Relaxed structures from a DFT study of these cases:
- the reaction C3H9Si* + H2 → C3H10Si + H* at a full inhibitor layer of (dimethylamino)trimethylsilane (bound by SiMe3(NMe2) + H* → SiC3H9* + C2H7N; 3.9 per nm²) on amorphous Ta2O5 with 4.7 OH per nm²
- the reaction C3H9OSi* + H2 → C3H10OSi + H* at a full inhibitor layer of (dimethylamino)trimethylsilane (bound by SiMe3(NMe2) + H* → SiC3H9* + C2H7N; 3.9 per nm²) on amorphous Ta2O5 with 4.7 OH per nm²
- H2 adsorbed on a full inhibitor layer of (dimethylamino)trimethylsilane (bound by SiMe3(NMe2) + H* → SiC3H9* + C2H7N; 3.9 per nm²) on amorphous Ta2O5 with 4.7 OH per nm²

They can include metastable forms and reference structures, such as a clean host or a free molecule. Learned potentials proposed many of the starting structures, and made any amorphous part.

A slab (C15H52O66Si5Ta24), relaxed in r2SCAN+rVV10 with the first 49 atoms held:
162
Lattice="11.1278 0 0 -0.443 11.4116 0 0 0 32.5" pbc="T T F"
H 3.724 9.519 6
H 2.882 7.387 6.176
O 2.842 9.295 6.318
O 2.924 6.495 6.567
H 0.595 9.244 6.573
H 1.854 0.684 7.546
O 0.745 9.534 7.479
H 6.773 5.905 7.679
O 9.882 7.999 7.74
O 7.698 6.181 7.752
O 4.599 10.291 7.785
O 2.536 0.328 8.125
O 4.84 5.154 8.054
Ta 2.679 9.712 8.248
Ta 3.183 6.081 8.387
O 7.596 0.341 8.471
O 9.711 10.951 8.577
H 5.228 4.593 8.747
O 1.61 5.16 8.701
O 10.525 2.332 8.774
O 10.202 5.142 8.752
Ta 9.133 6.652 8.841
O 3.209 7.957 8.753
Ta 5.841 0.005 9.033
O 1.934 2.64 8.963
Ta 10.502 9.309 9.037
O 4.866 1.625 9.154
Ta 9.224 1.087 9.33
Ta 0.371 3.85 9.551
O 7.918 2.576 9.663
O 1.227 9.525 9.707
Ta 3.028 1.444 9.814
O 8.508 8.423 9.819
O 3.427 10.754 9.916
O -0.254 7.551 10.129
O 3.652 5.793 10.381
O 8.093 5.995 10.474
O 5.946 4.169 10.618
O 5.814 10.594 10.649
Ta 7.89 4.029 10.814
O 9.86 3.814 10.904
O 9.649 0.663 11.041
O 5.704 8.032 10.97
O 10.435 9.963 11.014
O 1.763 1.004 11.234
O 3.557 2.826 11.165
O 1.224 3.877 11.188
Ta 7.494 7.897 11.373
O 2.809 8.551 11.393
Ta 4.319 4.604 11.544
Ta 0.81 8.417 11.554
Ta 4.373 9.525 11.613
Ta -0.188 11.4 12.201
O 1.237 6.771 12.426
O 7.713 9.418 12.441
O 3.788 11.237 12.519
O -0.049 2.023 12.589
O 7.996 3.485 12.583
Ta 1.943 2.738 12.719
O 10.208 8.099 12.733
O 0.994 9.978 12.726
O 2.899 4.639 12.929
O 5.357 5.498 12.892
Ta 10.011 3.578 13.007
O 9.914 5.425 12.971
O 7.665 6.82 12.995
O 4.818 9.038 13.364
O 3.603 2.359 13.686
O 9.732 11.103 13.68
O 1.694 0.891 13.76
O 0.762 3.934 13.81
Ta 3.567 0.463 14.098
Ta 1.744 5.839 14.058
Ta 9.634 6.992 14.072
Ta 8.225 10.151 14.14
O 6.793 11.354 14.22
Ta 6.459 5.956 14.321
O 2.917 7.299 14.4
O 9.392 3.272 14.808
O 0.117 6.584 14.944
O 8.591 8.442 14.922
O 2.957 10.166 15.033
O 8.291 5.716 15.165
Ta 4.021 8.6 15.169
O 6.267 4.28 15.277
O 5.556 7.2 15.255
H 0.071 10.064 15.346
O 5.003 0.801 15.452
O 2.39 5.043 15.67
H 1.974 1.942 16.049
Ta 7.978 3.842 15.951
Ta 6.683 0.316 16.083
O 5.624 9.713 16.058
O 8.199 10.771 16.161
H 10.81 1.492 16.278
O 7.451 2.056 16.291
H 3.676 2.331 16.438
H 10.732 8.703 16.382
C -0.192 9.773 16.365
H 6.086 9.157 16.7
C 2.644 2.401 16.782
H 10.969 3.888 16.763
O 3.534 8.214 16.979
H 0.704 9.929 16.969
Si 2.218 4.189 17.054
H 7.844 7.511 17.133
Si 9.566 10.764 17.139
C 10.547 1.121 17.272
C 0.435 4.365 17.547
H 0.148 5.416 17.583
H 6.226 6.94 17.584
H 2.562 1.837 17.713
H 9.764 1.763 17.675
O 8.208 4.473 17.709
H 2.181 10.898 17.756
H 0.298 1.222 17.913
H 4.441 4.745 17.866
H 0.879 7.614 17.917
O 6.58 0.142 18.007
C 7.225 7.165 17.965
C 3.433 4.912 18.258
H 3.286 5.986 18.308
H 3.84 10.977 18.308
H 0.18 3.894 18.497
Si 3.032 8.67 18.482
C 2.87 10.524 18.514
H 5.288 2.82 18.668
H 7.132 7.979 18.689
H 9.305 8.912 18.75
Si 7.94 5.686 18.84
C 1.397 7.845 18.85
C 9.182 9.995 18.797
H 10.257 6.586 19.063
H 8.167 10.208 19.133
H 8.375 2.562 19.174
H 3.375 4.49 19.263
H 4.206 1.614 19.355
H 1.521 6.913 19.403
H 0.749 8.498 19.44
Si 6.56 0.877 19.491
C 5.168 2.109 19.487
H 2.526 10.874 19.492
H 5.239 8.667 19.608
H 9.876 10.371 19.555
H 5.751 4.882 19.723
C 9.523 6.11 19.709
H 4.483 7.077 19.727
H 9.024 1.055 19.837
C 4.292 8.149 19.756
C 8.175 1.739 19.859
C 6.733 5.116 20.132
H 9.987 5.225 20.151
H 5.133 2.676 20.42
H 9.295 6.808 20.521
H 7.096 4.246 20.68
H 6.605 5.933 20.849
H 3.935 8.397 20.759
H 4.831 10.625 20.824
H 8.118 2.152 20.871
H 6.554 10.242 20.875
C 5.829 11.059 20.864
H 6.364 0.177 21.817

A slab (C15H54O66Si5Ta24), relaxed in r2SCAN+rVV10 with the first 49 atoms held:
164
Lattice="11.1278 0 0 -0.443 11.4116 0 0 0 32.5" pbc="T T F"
H 3.724 9.519 6
H 2.882 7.387 6.176
O 2.842 9.295 6.318
O 2.924 6.495 6.567
H 0.595 9.244 6.573
H 1.854 0.684 7.546
O 0.745 9.534 7.479
H 6.773 5.905 7.679
O 9.882 7.999 7.74
O 7.698 6.181 7.752
O 4.599 10.291 7.785
O 2.536 0.328 8.125
O 4.84 5.154 8.054
Ta 2.679 9.712 8.248
Ta 3.183 6.081 8.387
O 7.596 0.341 8.471
O 9.711 10.951 8.577
H 5.228 4.593 8.747
O 1.61 5.16 8.701
O 10.525 2.332 8.774
O 10.202 5.142 8.752
Ta 9.133 6.652 8.841
O 3.209 7.957 8.753
Ta 5.841 0.005 9.033
O 1.934 2.64 8.963
Ta 10.502 9.309 9.037
O 4.866 1.625 9.154
Ta 9.224 1.087 9.33
Ta 0.371 3.85 9.551
O 7.918 2.576 9.663
O 1.227 9.525 9.707
Ta 3.028 1.444 9.814
O 8.508 8.423 9.819
O 3.427 10.754 9.916
O -0.254 7.551 10.129
O 3.652 5.793 10.381
O 8.093 5.995 10.474
O 5.946 4.169 10.618
O 5.814 10.594 10.649
Ta 7.89 4.029 10.814
O 9.86 3.814 10.904
O 9.649 0.663 11.041
O 5.704 8.032 10.97
O 10.435 9.963 11.014
O 1.763 1.004 11.234
O 3.557 2.826 11.165
O 1.224 3.877 11.188
Ta 7.494 7.897 11.373
O 2.809 8.551 11.393
Ta 4.319 4.604 11.545
Ta 0.809 8.416 11.555
Ta 4.373 9.525 11.613
Ta -0.188 11.4 12.202
O 1.236 6.772 12.432
O 7.713 9.419 12.439
O 3.788 11.236 12.519
O -0.047 2.024 12.588
O 7.996 3.484 12.582
Ta 1.944 2.737 12.72
O 10.205 8.099 12.731
O 0.993 9.976 12.727
O 2.902 4.637 12.936
O 5.357 5.502 12.89
Ta 10.011 3.577 13.006
O 9.916 5.424 12.972
O 7.666 6.818 12.993
O 4.822 9.041 13.363
O 3.604 2.356 13.684
O 9.732 11.104 13.681
O 1.693 0.89 13.76
O 0.765 3.933 13.816
Ta 3.565 0.46 14.098
Ta 1.745 5.838 14.064
Ta 9.633 6.992 14.071
Ta 8.224 10.15 14.139
O 6.791 11.351 14.219
Ta 6.46 5.957 14.319
O 2.93 7.292 14.385
O 9.385 3.265 14.802
O 0.117 6.59 14.943
O 8.587 8.44 14.919
O 2.954 10.161 15.028
O 8.291 5.714 15.165
Ta 4.02 8.596 15.166
O 6.266 4.277 15.267
O 5.559 7.201 15.258
H 0.022 9.977 15.33
O 4.997 0.799 15.456
O 2.374 5.075 15.702
Ta 7.973 3.839 15.947
H 1.992 1.962 16.009
Ta 6.679 0.312 16.08
O 5.615 9.711 16.063
O 8.193 10.758 16.16
H 10.814 1.453 16.253
O 7.45 2.052 16.283
H 3.672 2.388 16.446
H 10.744 8.659 16.446
C -0.203 9.731 16.369
H 10.917 3.826 16.639
H 6.092 9.151 16.691
C 2.63 2.424 16.768
H 0.711 9.934 16.93
O 3.514 8.205 16.967
Si 2.139 4.192 17.062
H 7.86 7.513 17.143
Si 9.562 10.74 17.137
C 10.557 1.092 17.252
C 0.326 4.323 17.45
H 0.011 5.366 17.463
H 6.235 6.949 17.574
H 9.78 1.741 17.654
H 2.539 1.839 17.685
O 8.18 4.467 17.708
H 2.18 10.909 17.763
H 0.312 1.194 17.886
O 6.586 0.143 18.004
H 4.247 4.99 18.007
C 7.231 7.168 17.967
H 0.997 7.357 17.959
H 3.853 10.976 18.28
H 0.034 3.853 18.391
C 3.23 4.887 18.397
Si 3.02 8.673 18.469
C 2.884 10.53 18.504
H 5.312 2.853 18.638
H 2.889 5.873 18.699
H 7.133 7.98 18.692
Si 7.927 5.68 18.841
C 1.356 7.896 18.839
H 9.281 8.912 18.777
C 9.165 9.996 18.804
H 10.257 6.547 19.063
H 0.612 8.655 19.088
H 8.148 10.221 19.125
H 8.385 2.564 19.168
H 4.214 1.633 19.274
H 3.262 4.247 19.282
C 5.169 2.131 19.445
Si 6.556 0.893 19.479
H 2.561 10.878 19.49
H 5.226 8.656 19.584
H 9.853 10.382 19.563
H 5.726 4.901 19.72
C 9.518 6.078 19.71
H 4.477 7.06 19.675
H 1.401 7.191 19.671
C 4.282 8.131 19.73
H 9.018 1.053 19.839
C 8.175 1.745 19.856
C 6.71 5.121 20.13
H 9.973 5.184 20.143
H 1.745 1.981 20.25
H 1.016 2.125 20.282
H 5.101 2.686 20.383
H 9.305 6.773 20.527
H 7.061 4.244 20.675
H 3.932 8.356 20.741
H 6.591 5.937 20.85
H 4.808 10.639 20.793
H 8.118 2.162 20.866
H 6.532 10.27 20.88
C 5.802 11.081 20.853
H 6.314 0.2 21.808

A slab (C15H54O66Si5Ta24), relaxed in r2SCAN+rVV10 with the first 49 atoms held:
164
Lattice="11.1278 0 0 -0.443 11.4116 0 0 0 32.5" pbc="T T F"
H 3.724 9.519 6
H 2.882 7.387 6.176
O 2.842 9.295 6.318
O 2.924 6.495 6.567
H 0.595 9.244 6.573
H 1.854 0.684 7.546
O 0.745 9.534 7.479
H 6.773 5.905 7.679
O 9.882 7.999 7.74
O 7.698 6.181 7.752
O 4.599 10.291 7.785
O 2.536 0.328 8.125
O 4.84 5.154 8.054
Ta 2.679 9.712 8.248
Ta 3.183 6.081 8.387
O 7.596 0.341 8.471
O 9.711 10.951 8.577
H 5.228 4.593 8.747
O 1.61 5.16 8.701
O 10.525 2.332 8.774
O 10.202 5.142 8.752
Ta 9.133 6.652 8.841
O 3.209 7.957 8.753
Ta 5.841 0.005 9.033
O 1.934 2.64 8.963
Ta 10.502 9.309 9.037
O 4.866 1.625 9.154
Ta 9.224 1.087 9.33
Ta 0.371 3.85 9.551
O 7.918 2.576 9.663
O 1.227 9.525 9.707
Ta 3.028 1.444 9.814
O 8.508 8.423 9.819
O 3.427 10.754 9.916
O -0.254 7.551 10.129
O 3.652 5.793 10.381
O 8.093 5.995 10.474
O 5.946 4.169 10.618
O 5.814 10.594 10.649
Ta 7.89 4.029 10.814
O 9.86 3.814 10.904
O 9.649 0.663 11.041
O 5.704 8.032 10.97
O 10.435 9.963 11.014
O 1.763 1.004 11.234
O 3.557 2.826 11.165
O 1.224 3.877 11.188
Ta 7.494 7.897 11.373
O 2.809 8.551 11.393
Ta 4.32 4.603 11.543
Ta 0.81 8.417 11.552
Ta 4.373 9.523 11.617
Ta -0.19 11.4 12.201
O 1.242 6.77 12.42
O 7.71 9.419 12.44
O 3.788 11.234 12.522
O -0.053 2.023 12.59
O 7.992 3.478 12.582
Ta 1.938 2.736 12.717
O 10.2 8.091 12.725
O 0.989 9.974 12.729
O 2.9 4.633 12.928
O 5.352 5.503 12.893
Ta 10.003 3.577 13.013
O 9.9 5.423 12.974
O 7.66 6.825 12.999
O 4.814 9.032 13.37
O 3.595 2.354 13.687
O 9.719 11.109 13.672
O 1.688 0.885 13.758
O 0.756 3.936 13.802
Ta 3.561 0.458 14.099
Ta 1.748 5.836 14.051
Ta 9.627 6.996 14.07
Ta 8.214 10.158 14.141
O 6.762 11.34 14.223
Ta 6.452 5.962 14.324
O 2.925 7.288 14.408
O 9.386 3.285 14.82
O 0.125 6.591 14.916
O 8.595 8.457 14.925
O 2.958 10.16 15.035
O 8.28 5.72 15.166
Ta 4.021 8.596 15.179
O 6.256 4.289 15.284
O 5.562 7.209 15.268
H 0.223 10.584 15.444
O 4.986 0.806 15.46
O 2.36 5.023 15.668
Ta 7.967 3.853 15.961
Ta 6.67 0.323 16.086
H 1.881 1.936 16.069
H -0.254 9.002 16.069
O 5.61 9.719 16.082
O 8.198 10.81 16.151
O 7.428 2.068 16.28
C -0.116 10.05 16.331
H 10.695 1.657 16.396
H 3.603 2.257 16.432
H 6.048 9.175 16.749
C 2.58 2.373 16.788
H 10.947 4.045 16.916
H 10.147 6.851 16.981
O 3.529 8.194 16.989
Si 2.238 4.179 17.062
H 9.636 7.369 17.125
H 0.701 10.082 17.054
Si 9.552 10.858 17.144
H 7.619 7.451 17.156
C 10.43 1.236 17.369
H 2.488 1.819 17.725
C 0.503 4.416 17.683
O 8.187 4.478 17.725
H 2.321 10.899 17.686
H 9.618 1.829 17.785
H 4.523 4.61 17.779
H 0.29 5.471 17.838
H 6.061 6.889 17.779
O 6.586 0.155 18.013
H 0.168 1.346 18.027
H 0.715 7.87 17.977
C 7.094 7.122 18.054
C 3.542 4.881 18.181
H 3.48 5.966 18.151
H 3.911 10.919 18.403
Si 3.012 8.65 18.489
C 2.909 10.506 18.514
H 0.288 3.88 18.61
H 5.206 2.747 18.738
H 9.298 8.91 18.654
H 7.069 7.952 18.765
C 9.189 9.991 18.757
Si 7.872 5.647 18.893
C 1.361 7.869 18.855
H 8.181 10.197 19.117
H 3.48 4.539 19.216
H 1.481 6.837 19.191
H 8.324 2.571 19.286
H 10.195 6.551 19.282
H 4.163 1.517 19.44
Si 6.54 0.835 19.522
H 9.898 10.316 19.524
H 2.482 10.875 19.451
C 5.117 2.031 19.557
H 5.694 4.764 19.732
H 0.849 8.417 19.651
H 5.187 8.538 19.698
C 9.417 6.045 19.847
H 4.327 7.002 19.82
C 4.204 8.085 19.811
H 8.993 1.056 19.91
C 8.129 1.721 19.94
C 6.659 5.029 20.157
H 9.845 5.132 20.269
H 5.089 2.594 20.492
H 7.038 4.178 20.723
H 9.136 6.692 20.684
H 3.816 8.381 20.791
H 6.573 10.154 20.822
H 4.846 10.521 20.814
H 6.49 5.849 20.863
C 5.84 10.963 20.852
H 8.045 2.098 20.964
H 6.388 0.046 21.823

A slab (C15H52O66Si5Ta24), relaxed in r2SCAN+rVV10 with the first 49 atoms held:
162
Lattice="11.1278 0 0 -0.443 11.4116 0 0 0 32.5" pbc="T T F"
H 3.724 9.519 6
H 2.882 7.387 6.176
O 2.842 9.295 6.318
O 2.924 6.495 6.567
H 0.595 9.244 6.573
H 1.854 0.684 7.546
O 0.745 9.534 7.479
H 6.773 5.905 7.679
O 9.882 7.999 7.74
O 7.698 6.181 7.752
O 4.599 10.291 7.785
O 2.536 0.328 8.125
O 4.84 5.154 8.054
Ta 2.679 9.712 8.248
Ta 3.183 6.081 8.387
O 7.596 0.341 8.471
O 9.711 10.951 8.577
H 5.228 4.593 8.747
O 1.61 5.16 8.701
O 10.525 2.332 8.774
O 10.202 5.142 8.752
Ta 9.133 6.652 8.841
O 3.209 7.957 8.753
Ta 5.841 0.005 9.033
O 1.934 2.64 8.963
Ta 10.502 9.309 9.037
O 4.866 1.625 9.154
Ta 9.224 1.087 9.33
Ta 0.371 3.85 9.551
O 7.918 2.576 9.663
O 1.227 9.525 9.707
Ta 3.028 1.444 9.814
O 8.508 8.423 9.819
O 3.427 10.754 9.916
O -0.254 7.551 10.129
O 3.652 5.793 10.381
O 8.093 5.995 10.474
O 5.946 4.169 10.618
O 5.814 10.594 10.649
Ta 7.89 4.029 10.814
O 9.86 3.814 10.904
O 9.649 0.663 11.041
O 5.704 8.032 10.97
O 10.435 9.963 11.014
O 1.763 1.004 11.234
O 3.557 2.826 11.165
O 1.224 3.877 11.188
Ta 7.494 7.897 11.373
O 2.809 8.551 11.393
Ta 4.32 4.612 11.555
Ta 0.809 8.417 11.554
Ta 4.377 9.515 11.616
Ta -0.194 11.397 12.208
O 1.238 6.783 12.448
O 7.71 9.424 12.435
O 3.785 11.214 12.517
O -0.038 2.017 12.568
O 8.004 3.49 12.581
Ta 1.957 2.724 12.712
O 10.184 8.099 12.71
O 0.99 9.973 12.73
O 5.35 5.517 12.904
Ta 10.037 3.583 12.967
O 2.905 4.624 12.952
O 9.922 5.43 12.976
O 7.652 6.822 12.999
O 4.822 9.008 13.367
O 3.608 2.324 13.67
O 9.725 11.106 13.687
O 1.676 0.883 13.765
O 0.764 3.926 13.794
Ta 3.54 0.424 14.092
Ta 1.713 5.821 14.075
Ta 9.614 7.008 14.06
Ta 8.203 10.166 14.136
O 6.755 11.342 14.215
Ta 6.453 5.956 14.348
O 2.972 7.213 14.41
O 9.421 3.204 14.761
O 0.103 6.637 14.927
O 8.565 8.457 14.917
O 2.934 10.115 14.997
O 8.299 5.691 15.148
Ta 4.017 8.565 15.167
O 6.27 4.286 15.281
O 5.585 7.194 15.339
O 4.955 0.757 15.455
H 0.116 10.238 15.593
O 2.204 5.056 15.746
Ta 8.024 3.785 15.874
Ta 6.641 0.302 16.09
H 1.927 2.097 16.081
O 5.598 9.698 16.077
O 7.412 2.036 16.223
O 8.151 10.794 16.165
H 3.683 2.348 16.276
H 10.76 1.521 16.428
H 10.657 8.762 16.376
C -0.261 9.818 16.528
H 6.139 9.108 16.614
C 2.712 2.456 16.755
O 3.471 8.244 16.97
Si 2.426 4.246 17.15
H 10.37 6.487 17.246
H 8.855 7.385 17.189
Si 9.449 10.791 17.231
H 0.553 9.873 17.252
C 10.472 1.136 17.412
H 4.812 4.75 17.469
O 8.512 4.26 17.612
H 2.16 10.904 17.622
H 2.7 1.834 17.65
H 0.041 3.949 17.697
H 9.715 1.798 17.828
H 3.791 6.127 17.833
C 9.546 6.862 17.855
O 6.515 0.215 18.02
C 3.887 5.049 17.967
H 0.227 1.186 18.057
C 0.913 4.347 18.221
H 0.933 7.67 18.25
H 3.786 11.131 18.224
H 6.408 6.424 18.342
C 2.844 10.623 18.423
H 5.188 2.857 18.523
Si 3.112 8.782 18.488
H 0.689 5.358 18.554
H 9.948 7.588 18.559
Si 8.668 5.497 18.738
H 8.287 9.145 18.672
C 8.869 10.051 18.845
H 3.975 4.826 19.03
H 8.259 2.611 19.14
H 1.069 3.729 19.111
C 1.587 7.897 19.09
C 6.962 6.041 19.202
H 4.092 1.816 19.425
C 5.09 2.254 19.427
H 5.452 8.816 19.351
H 8.243 10.739 19.406
H 2.44 11.001 19.368
Si 6.438 0.976 19.492
H 9.722 9.783 19.475
H 6.377 5.229 19.639
H 1.85 6.957 19.579
H 4.651 7.265 19.643
C 4.509 8.345 19.635
H 1.025 8.502 19.806
C 8.008 1.887 19.912
H 7.02 6.843 19.943
H 8.882 1.261 20.089
H 10.1 3.975 20.113
H 5.162 2.927 20.286
C 9.55 4.9 20.272
H 10.264 5.656 20.607
H 4.278 8.653 20.657
H 7.816 2.444 20.834
H 4.636 10.806 20.85
C 5.645 11.213 20.896
H 6.346 10.379 20.957
H 8.834 4.731 21.08
H 6.173 0.373 21.826

A slab (C12H44O65Si4Ta24), relaxed in r2SCAN+rVV10 with the first 49 atoms held:
149
Lattice="11.1278 0 0 -0.443 11.4116 0 0 0 32.5" pbc="T T F"
H 3.724 9.519 6
H 2.882 7.387 6.176
O 2.842 9.295 6.318
O 2.924 6.495 6.567
H 0.595 9.244 6.573
H 1.854 0.684 7.546
O 0.745 9.534 7.479
H 6.773 5.905 7.679
O 9.882 7.999 7.74
O 7.698 6.181 7.752
O 4.599 10.291 7.785
O 2.536 0.328 8.125
O 4.84 5.154 8.054
Ta 2.679 9.712 8.248
Ta 3.183 6.081 8.387
O 7.596 0.341 8.471
O 9.711 10.951 8.577
H 5.228 4.593 8.747
O 1.61 5.16 8.701
O 10.525 2.332 8.774
O 10.202 5.142 8.752
Ta 9.133 6.652 8.841
O 3.209 7.957 8.753
Ta 5.841 0.005 9.033
O 1.934 2.64 8.963
Ta 10.502 9.309 9.037
O 4.866 1.625 9.154
Ta 9.224 1.087 9.33
Ta 0.371 3.85 9.551
O 7.918 2.576 9.663
O 1.227 9.525 9.707
Ta 3.028 1.444 9.814
O 8.508 8.423 9.819
O 3.427 10.754 9.916
O -0.254 7.551 10.129
O 3.652 5.793 10.381
O 8.093 5.995 10.474
O 5.946 4.169 10.618
O 5.814 10.594 10.649
Ta 7.89 4.029 10.814
O 9.86 3.814 10.904
O 9.649 0.663 11.041
O 5.704 8.032 10.97
O 10.435 9.963 11.014
O 1.763 1.004 11.234
O 3.557 2.826 11.165
O 1.224 3.877 11.188
Ta 7.494 7.897 11.373
O 2.809 8.551 11.393
Ta 4.325 4.605 11.549
Ta 0.816 8.444 11.557
Ta 4.374 9.529 11.61
Ta 0.275 0.007 12.201
O 7.635 9.501 12.36
O 3.784 11.274 12.427
O 1.139 6.822 12.476
O -0.071 2.031 12.576
O 8.007 3.49 12.581
Ta 1.943 2.734 12.725
O 1.028 9.99 12.702
O 10.031 8.239 12.848
O 2.897 4.656 12.917
O 5.371 5.466 12.927
O 9.89 5.471 12.946
Ta 10.035 3.601 12.989
O 7.614 6.905 13.056
O 4.793 9.094 13.369
O 1.693 0.925 13.725
O 3.592 2.377 13.691
O 0.758 3.957 13.787
O 9.893 11.076 13.754
Ta 3.598 0.454 14.035
Ta 8.466 9.926 13.995
Ta 1.791 5.846 14.066
Ta 9.661 6.943 14.143
O 2.998 7.265 14.292
Ta 6.433 5.985 14.371
O 9.419 3.31 14.794
O 7.306 11.077 14.797
O 0.147 6.551 14.97
O 2.862 10.171 14.964
O 8.746 8.466 15.127
O 5.11 0.694 15.21
O 8.29 5.754 15.171
Ta 3.953 8.643 15.192
O 6.298 4.306 15.346
O 5.533 7.248 15.3
O 2.402 5.048 15.675
Ta 8.024 3.815 15.963
O 5.369 9.743 16.225
Ta 6.622 0.346 16.331
H 2.051 1.99 16.26
O 7.547 2.028 16.344
H 3.807 2.322 16.33
H 0.238 9.136 16.414
H 6.023 9.189 16.673
C 2.854 2.454 16.843
O 3.13 8.19 16.852
Si 2.525 4.263 17.112
H 0.002 7.568 17.178
H 7.361 10.676 17.212
H 7.925 7.53 17.39
C 0.319 8.594 17.361
H 0.131 3.865 17.458
H 2.025 11.116 17.478
H 4.889 4.644 17.592
H 6.331 6.791 17.648
O 8.442 4.445 17.673
H 2.919 1.936 17.803
C 0.891 4.454 17.978
C 3.959 5.007 18.037
H 0.558 5.492 17.975
H 3.951 6.095 17.962
Si 2.061 8.729 18.003
O 5.907 0.627 18.055
C 7.281 7.041 18.126
H 10.748 9.056 18.065
C 2.383 10.531 18.327
H 3.442 10.76 18.453
Si 8.085 5.553 18.894
H 7.066 7.761 18.92
H 0.93 4.108 19.013
H 3.955 4.732 19.095
H 10.295 6.671 19.22
H 1.843 10.87 19.216
H 8.098 2.27 19.308
H 8.753 0.642 19.443
H 2.03 6.678 19.425
H 6.184 4.117 19.57
C 2.29 7.729 19.562
Si 6.312 0.58 19.664
H 6.755 9.709 19.734
C 9.621 6.05 19.81
C 8.009 1.329 19.853
H 3.322 7.773 19.918
H 5.001 9.681 19.972
C 6.93 4.717 20.09
H 4.802 2.491 20.154
H 10.176 5.184 20.172
C 5.92 10.215 20.223
H 1.648 8.129 20.352
H 4.049 0.954 20.567
C 4.989 1.509 20.592
H 6.394 5.469 20.676
H 9.309 6.635 20.681
H 7.465 4.066 20.783
H 8.258 1.516 20.901
H 6.067 10.145 21.304
H 5.265 1.658 21.639

A slab (C12H44O65Si4Ta24), relaxed in r2SCAN+rVV10 with the first 49 atoms held:
149
Lattice="11.1278 0 0 -0.443 11.4116 0 0 0 32.5" pbc="T T F"
H 3.724 9.519 6
H 2.882 7.387 6.176
O 2.842 9.295 6.318
O 2.924 6.495 6.567
H 0.595 9.244 6.573
H 1.854 0.684 7.546
O 0.745 9.534 7.479
H 6.773 5.905 7.679
O 9.882 7.999 7.74
O 7.698 6.181 7.752
O 4.599 10.292 7.785
O 2.536 0.328 8.125
O 4.84 5.154 8.054
Ta 2.679 9.712 8.248
Ta 3.183 6.081 8.387
O 7.596 0.341 8.471
O 9.711 10.951 8.577
H 5.228 4.592 8.747
O 1.61 5.16 8.701
O 10.525 2.332 8.774
O 10.202 5.142 8.752
Ta 9.133 6.652 8.841
O 3.209 7.957 8.753
Ta 5.841 0.005 9.033
O 1.934 2.64 8.963
Ta 10.502 9.309 9.037
O 4.866 1.625 9.154
Ta 9.224 1.087 9.33
Ta 0.372 3.85 9.551
O 7.918 2.576 9.663
O 1.227 9.526 9.707
Ta 3.028 1.444 9.814
O 8.508 8.423 9.819
O 3.427 10.754 9.916
O -0.254 7.551 10.129
O 3.652 5.792 10.381
O 8.093 5.994 10.474
O 5.946 4.169 10.618
O 5.814 10.594 10.649
Ta 7.89 4.029 10.814
O 9.86 3.814 10.904
O 9.649 0.663 11.041
O 5.704 8.032 10.97
O 10.435 9.963 11.014
O 1.763 1.004 11.234
O 3.557 2.826 11.165
O 1.224 3.877 11.188
Ta 7.494 7.897 11.373
O 2.809 8.551 11.393
Ta 4.319 4.61 11.552
Ta 0.809 8.405 11.564
Ta 4.371 9.523 11.601
Ta -0.189 11.403 12.205
O 7.691 9.42 12.447
O 1.249 6.779 12.472
O 3.78 11.222 12.51
O -0.049 2.026 12.568
O 8.009 3.517 12.593
Ta 1.95 2.722 12.713
O 10.209 8.106 12.738
O 1 9.979 12.715
O 5.377 5.517 12.875
Ta 10.042 3.608 12.976
O 2.919 4.625 12.953
O 9.938 5.452 12.997
O 7.688 6.851 13.016
O 4.828 9.025 13.346
O 1.654 0.871 13.737
O 3.574 2.318 13.694
O 9.747 11.105 13.722
O 0.775 3.93 13.796
O 7.229 0.014 14.114
Ta 3.505 0.403 14.083
Ta 1.74 5.807 14.098
Ta 9.645 7.031 14.109
Ta 8.223 10.18 14.124
Ta 6.481 5.946 14.317
O 2.986 7.197 14.427
O 9.46 3.253 14.787
O 0.13 6.621 14.96
O 8.666 8.53 14.98
O 2.927 10.095 14.982
Ta 4.051 8.562 15.142
O 8.319 5.725 15.166
O 6.306 4.275 15.257
O 5.59 7.181 15.272
O 4.89 0.797 15.461
O 2.266 4.993 15.755
Ta 6.639 0.338 15.933
H 0.941 2.18 15.95
Ta 8.044 3.813 15.89
O 5.654 9.71 15.929
H 7.997 10.766 15.958
O 7.463 2.032 16.173
H 2.643 1.777 16.293
C 1.749 2.277 16.677
H 5.98 9.279 16.728
H 0.662 9.376 16.787
O 3.573 8.275 16.966
Si 2.178 4.047 17.096
H 4.609 3.72 17.249
H 0.58 7.696 17.309
H 7.188 7.189 17.549
H 1.454 1.748 17.588
O 8.438 4.323 17.644
H 5.887 5.998 17.579
C 0.834 8.707 17.636
H -0.122 4.716 17.697
H 2.854 11.238 17.662
O 6.374 11.405 17.816
H 9.831 0.924 17.872
C 3.831 4.033 17.953
H 8.652 9.335 18.105
C 0.845 4.724 18.205
C 6.656 6.477 18.186
Si 2.609 8.836 18.19
H 4.097 5.016 18.346
H 0.146 8.996 18.436
H 1.045 5.75 18.515
C 3.04 10.615 18.539
H 8.916 2.162 18.731
C 9.285 1.139 18.795
H 3.821 3.324 18.785
H 4.091 10.735 18.808
Si 7.843 5.248 18.917
H 6.138 7.037 18.969
Si 7.475 11.309 19.049
H 0.748 4.111 19.106
H 9.786 6.772 19.064
C 8.222 9.602 19.075
H 7.487 8.841 19.342
H 2.433 11.006 19.362
H 6.24 3.48 19.542
H 2.847 6.737 19.514
H 10 1.087 19.622
C 2.953 7.805 19.708
C 9.255 6.113 19.754
H 9.026 9.552 19.816
C 6.99 4.069 20.074
H 3.972 7.98 20.065
H 9.975 5.409 20.173
H 7.701 3.38 20.536
H 2.272 8.065 20.523
C 6.985 0.203 20.634
H 6.449 1.154 20.606
H 8.867 6.73 20.57
H 5.806 10.825 20.808
H 6.481 4.611 20.875
H 7.658 0.223 21.495
